Relaxed point defects in Fe5Co4 (I4/mmm)

Each is one defect in a periodic cell, named by the atoms that it adds and removes. Nearby atoms may have rearranged, and its site needn't be the most stable one. Unless it was free, the lattice is the bulk crystal's, which may come from another functional.

Pt in place of one Fe atom (Co32Fe39Pt, net moment 169.1 μB), relaxed in r2SCAN:
72
Lattice="8.5232 0 -5.6498 0 -8.5232 -5.6498 -8.5232 0 -5.6498" pbc="T T T"
Fe -2.809 -8.521 -14.13
Fe -0.007 -8.521 -14.117
Fe 2.814 -8.521 -14.117
Fe -0.003 -5.7 -14.117
Fe -4.222 -7.033 -12.755
Co -1.415 -7.101 -12.708
Co 1.423 -7.101 -12.706
Fe 4.263 -7.075 -12.703
Fe -1.443 -4.262 -12.707
Fe 1.448 -4.259 -12.708
Fe -8.49 -8.521 -11.298
Pt -5.635 -8.521 -11.298
Fe -2.801 -8.521 -11.298
Fe 0.001 -8.521 -11.298
Fe 2.818 -8.521 -11.298
Fe 5.72 -8.521 -11.298
Co -5.679 -5.694 -11.298
Co -2.834 -5.678 -11.298
Fe 0.004 -5.709 -11.298
Co 2.841 -5.675 -11.298
Co -2.84 -2.841 -11.298
Fe -0.008 -2.82 -11.298
Co -1.415 -7.101 -9.888
Co 1.423 -7.101 -9.891
Fe 4.263 -7.075 -9.894
Co 7.102 -7.099 -9.89
Fe -4.262 -4.259 -9.89
Fe -1.443 -4.262 -9.89
Fe 1.448 -4.259 -9.888
Fe 4.261 -4.261 -9.89
Co -1.421 -1.42 -9.89
Co -7.146 -7.062 -9.845
Fe -4.222 -7.033 -9.842
Co 1.377 -1.457 -9.845
Fe -2.808 -8.521 -8.467
Fe -0.007 -8.521 -8.479
Fe 2.814 -8.521 -8.479
Co -5.676 -5.675 -8.464
Co -2.828 -5.671 -8.462
Fe -0.003 -5.7 -8.479
Co 2.847 -5.675 -8.483
Co 5.695 -5.672 -8.485
Co -5.676 -2.844 -8.483
Co -2.829 -2.848 -8.484
Fe -0.002 -2.819 -8.468
Co 2.847 -2.844 -8.464
Co 5.695 -2.848 -8.463
Co -1.421 -7.099 -7.057
Co 1.377 -7.062 -7.102
Fe -4.262 -4.261 -7.057
Fe -1.443 -4.258 -7.057
Fe 1.448 -4.261 -7.059
Fe 4.261 -4.259 -7.057
Co -7.146 -1.457 -7.101
Fe -4.223 -1.486 -7.104
Co -1.415 -1.418 -7.059
Co 1.423 -1.419 -7.057
Fe 4.263 -1.445 -7.053
Co 7.102 -1.421 -7.057
Co -2.84 -5.679 -5.649
Fe -0.008 -5.7 -5.648
Co -5.68 -2.825 -5.649
Co -2.834 -2.841 -5.649
Fe 0.004 -2.811 -5.649
Co 2.841 -2.845 -5.649
Fe -1.443 -4.257 -4.24
Fe 1.448 -4.261 -4.239
Fe -4.222 -1.487 -4.193
Co -1.415 -1.418 -4.239
Co 1.423 -1.419 -4.241
Fe 4.263 -1.445 -4.244
Fe -0.002 -2.819 -2.829

Pt in place of one Co atom (Co31Fe40Pt, net moment 170 μB), relaxed in r2SCAN:
72
Lattice="8.5232 0 -5.6498 0 -8.5232 -5.6498 -8.5232 0 -5.6498" pbc="T T T"
Fe -0.008 -5.709 -14.115
Fe -4.217 -7.126 -12.761
Co -1.42 -7.106 -12.711
Co 1.419 -7.104 -12.706
Fe 4.26 -7.076 -12.708
Fe -1.445 -4.264 -12.708
Fe 1.447 -4.263 -12.708
Fe -5.709 -8.516 -11.3
Fe 0.002 -8.522 -11.3
Co -2.845 -5.684 -11.3
Fe -0.002 -5.711 -11.3
Co 2.84 -5.683 -11.3
Fe 0 -2.814 -11.3
Co -1.42 -7.106 -9.889
Co 1.419 -7.104 -9.893
Fe 4.26 -7.076 -9.891
Co 7.102 -7.104 -9.891
Fe -1.445 -4.264 -9.892
Fe 1.447 -4.263 -9.891
Fe 4.26 -4.263 -9.895
Co -1.421 -1.421 -9.893
Co 1.42 -1.421 -9.891
Co -7.147 -7.147 -9.845
Fe -4.217 -7.126 -9.838
Fe -4.215 -4.215 -9.836
Co -5.68 -5.68 -8.478
Co -2.833 -5.683 -8.467
Fe -0.008 -5.709 -8.484
Co 2.843 -5.68 -8.472
Co 5.69 -5.683 -8.483
Co -5.683 -2.833 -8.467
Co -2.831 -2.831 -8.463
Fe -0.01 -2.804 -8.487
Co 2.84 -2.833 -8.483
Co 5.692 -2.831 -8.486
Fe -2.804 -0.01 -8.487
Fe -0.008 -0.008 -8.466
Fe 2.814 -0.008 -8.466
Co -1.421 -7.104 -7.059
Co 1.376 -7.147 -7.104
Fe -4.263 -4.263 -7.055
Fe -1.447 -4.261 -7.06
Fe 1.398 -4.217 -7.111
Fe 4.308 -4.215 -7.113
Co -7.104 -1.421 -7.059
Fe -4.261 -1.447 -7.06
Co -1.42 -1.42 -7.058
Co 1.417 -1.42 -7.061
Fe 4.259 -1.445 -7.058
Co 7.102 -1.421 -7.057
Co -2.837 -5.683 -5.65
Fe 0.007 -5.709 -5.65
Pt 2.856 -5.667 -5.65
Co -5.683 -2.837 -5.65
Co -2.84 -2.84 -5.65
Fe -0.006 -2.808 -5.65
Co 2.84 -2.845 -5.65
Co 5.687 -2.836 -5.65
Fe -2.808 -0.006 -5.65
Fe 2.812 -0.002 -5.65
Fe 5.709 0 -5.65
Fe 8.518 -0.005 -5.65
Fe -1.447 -4.261 -4.24
Fe 1.398 -4.217 -4.188
Fe -4.261 -1.447 -4.24
Co -1.42 -1.42 -4.242
Co 1.417 -1.42 -4.239
Fe 4.259 -1.445 -4.242
Fe -0.01 -2.804 -2.813
Fe -2.804 -0.01 -2.813
Fe -0.008 -0.008 -2.834
Fe 2.814 -0.008 -2.834
